Relaxed surfaces of Mg2MnFe3 (P63/mmc)

Miller indices refer to the conventional cell with roughly a = 4.9 Å, c = 8.0 Å. A slab's termination, or an adsorbate's site, needn't be the most stable one. Unless it was free, the lattice is the bulk crystal's, which may come from another functional.

A (10-10) slab (18 Fe, 12 Mg and 6 Mn atoms, net moment 19.9 μB), relaxed in r2SCAN with the first 12 atoms held:
36
Lattice="4.9805 0 0 0 8.2384 0 0 0 25.9183" pbc="T T F"
Fe 0 6.179 11.473
Mg 2.49 4.624 11.57
Mg 2.49 7.734 11.57
Fe 1.229 2.06 12.298
Fe 3.751 2.06 12.298
Mn 0 4.172 13.007
Mn 0 8.186 13.007
Fe 1.329 6.179 13.774
Fe 3.652 6.179 13.774
Mg 2.49 0.557 14.445
Fe 0 2.06 14.426
Mg 2.49 3.562 14.445
Mg 0 4.577 7.309
Mg 0 7.781 7.309
Fe 2.49 6.179 7.356
Fe 1.234 2.06 8.001
Fe 3.746 2.06 8.001
Mn 2.49 4.127 8.711
Mn 2.49 8.23 8.711
Fe 1.168 6.179 9.41
Fe 3.812 6.179 9.41
Mg 0 0.55 10.146
Fe 2.49 2.06 10.092
Mg 0 3.569 10.146
Mg 0 4.621 15.843
Fe 2.49 6.179 15.831
Mg 0 7.736 15.843
Fe 1.257 2.06 16.648
Fe 3.724 2.06 16.648
Mn 2.49 4.164 17.374
Mn 2.49 8.193 17.374
Fe 1.128 6.179 17.929
Fe 3.852 6.179 17.929
Mg 0 0.475 18.664
Fe 2.49 2.06 18.666
Mg 0 3.644 18.664

A (0001) slab (24 Fe, 16 Mg and 8 Mn atoms, net moment 28.5 μB), relaxed in r2SCAN with the first 22 atoms held:
48
Lattice="4.9805 0 0 0 8.6265 0 0 0 30.7968" pbc="T T F"
Mg 2.49 1.438 11.836
Mg 0 5.751 11.836
Fe 0 1.534 13.391
Fe 1.162 3.546 13.391
Fe 3.819 3.546 13.391
Fe 2.49 5.847 13.391
Fe 1.329 7.86 13.391
Fe 3.652 7.86 13.391
Mg 2.49 1.438 14.946
Mg 0 5.751 14.946
Mn 0 0 15.398
Mn 2.49 4.313 15.398
Mg 0 2.876 16.008
Mg 2.49 7.189 16.008
Fe 1.229 0.71 17.511
Fe 3.751 0.71 17.511
Fe 2.49 2.894 17.511
Fe 1.261 5.023 17.511
Fe 3.719 5.023 17.511
Fe 0 7.207 17.511
Mg 0 2.876 19.013
Mg 2.49 7.189 19.013
Mn 0 0.005 7.11
Mg 0 2.884 7.831
Mg 2.49 7.178 7.878
Fe 2.49 2.88 9.215
Fe 0 7.214 9.25
Fe 1.233 0.729 9.253
Fe 3.748 0.729 9.253
Fe 1.234 4.994 9.273
Fe 3.746 4.994 9.273
Mg 0 2.87 10.801
Mg 2.49 7.189 10.797
Mn 2.49 4.339 11.372
Mn 0 8.619 11.378
Mn 0 0.003 19.61
Mn 2.49 4.314 19.652
Mg 2.49 1.446 20.03
Mg 0 5.742 20.041
Fe 0 1.496 21.643
Fe 1.303 7.883 21.626
Fe 3.677 7.883 21.626
Fe 1.165 3.534 21.688
Fe 3.815 3.534 21.688
Fe 2.49 5.863 21.701
Mg 2.49 1.371 22.978
Mg 0 5.846 23.014
Mn 2.49 4.311 23.67

A (11-20) slab (30 Fe, 20 Mg and 10 Mn atoms, net moment 35.1 μB), relaxed in r2SCAN:
60
Lattice="8.2384 0 0 0 8.6265 0 0 0 26.7391" pbc="T T F"
Fe 2.06 7.129 7.222
Fe 6.179 4.241 7.306
Mn 4.21 7.797 8.335
Mn 8.147 7.797 8.335
Fe 2.06 0.568 8.427
Mg 4.617 2.018 8.407
Mg 7.741 2.018 8.407
Mg 0.496 4.936 8.423
Mg 3.623 4.936 8.423
Fe 6.179 6.238 8.518
Fe 6.179 4.14 9.54
Fe 2.06 7.026 9.561
Fe 2.06 2.774 9.664
Fe 6.179 8.535 9.718
Mg 0.557 0.572 10.88
Mg 3.562 0.572 10.88
Fe 6.179 1.906 10.893
Mn 4.166 3.433 10.898
Mn 8.192 3.433 10.898
Fe 2.06 4.868 10.867
Mg 4.626 6.337 10.894
Mg 7.731 6.337 10.894
Fe 6.179 8.519 12.041
Fe 2.06 2.724 12.086
Fe 2.06 7.046 12.132
Fe 6.179 4.216 12.209
Fe 2.06 0.549 13.37
Mg 4.623 2.003 13.37
Mg 7.734 2.003 13.37
Mg 0.567 4.887 13.37
Mg 3.552 4.887 13.37
Fe 6.179 6.234 13.37
Mn 4.167 7.761 13.37
Mn 8.19 7.761 13.37
Fe 6.179 4.216 14.53
Fe 2.06 7.046 14.607
Fe 2.06 2.724 14.653
Fe 6.179 8.519 14.698
Fe 6.179 1.906 15.846
Mn 4.166 3.433 15.841
Mn 8.192 3.433 15.841
Mg 4.626 6.337 15.845
Mg 7.731 6.337 15.845
Mg 0.557 0.572 15.859
Mg 3.562 0.572 15.859
Fe 2.06 4.868 15.872
Fe 6.179 8.535 17.021
Fe 2.06 2.774 17.075
Fe 6.179 4.14 17.199
Fe 2.06 7.026 17.179
Fe 6.179 6.238 18.221
Fe 2.06 0.568 18.312
Mg 4.617 2.018 18.332
Mg 7.741 2.018 18.332
Mg 0.496 4.936 18.317
Mg 3.623 4.936 18.317
Mn 4.21 7.797 18.404
Mn 8.147 7.797 18.404
Fe 6.179 4.241 19.434
Fe 2.06 7.129 19.517

A (10-12) slab (24 Fe, 16 Mg and 8 Mn atoms, net moment 27.1 μB), relaxed in r2SCAN with the first 18 atoms held:
48
Lattice="4.9805 0 0 0 11.9285 0 0 0 26.011" pbc="T T F"
Mg 0 6.804 10.869
Fe 2.49 2.967 10.988
Mn 2.49 5.452 11.535
Mn 0 11.343 11.459
Fe 2.49 7.947 11.927
Mg 0 3.991 12.087
Fe 1.229 1.387 12.496
Fe 3.751 1.387 12.496
Mg 2.49 10.725 12.893
Mg 0 8.952 13.118
Fe 1.162 6.283 13.516
Fe 3.819 6.283 13.516
Mg 2.49 3.685 13.848
Fe 0 11.776 13.967
Mn 2.49 8.224 14.438
Mn 0 2.332 14.514
Fe 0 4.828 14.906
Mg 2.49 0.871 15.066
Mg 0 3.23 7.3
Fe 1.178 0.619 7.583
Fe 3.802 0.619 7.583
Mg 2.49 10.065 7.915
Fe 0 6.018 8.062
Mn 2.49 2.55 8.478
Mn 0 8.523 8.53
Fe 0 11.056 8.93
Mg 2.49 7.061 9.045
Fe 1.258 4.529 9.501
Fe 3.722 4.529 9.501
Mg 0 1.905 9.953
Mg 2.49 0.155 10.165
Fe 1.327 9.402 10.521
Fe 3.654 9.402 10.521
Fe 1.261 10.21 15.505
Fe 3.72 10.21 15.505
Mg 0 7.594 15.843
Mg 2.49 5.836 16.062
Fe 1.302 3.16 16.515
Fe 3.679 3.16 16.515
Mg 0 0.615 16.85
Fe 2.49 8.594 16.931
Mn 0 5.112 17.439
Mn 2.49 11.117 17.568
Fe 2.49 1.747 17.853
Mg 0 9.562 18.006
Fe 1.243 7.062 18.386
Fe 3.737 7.062 18.386
Mg 2.49 4.545 18.735
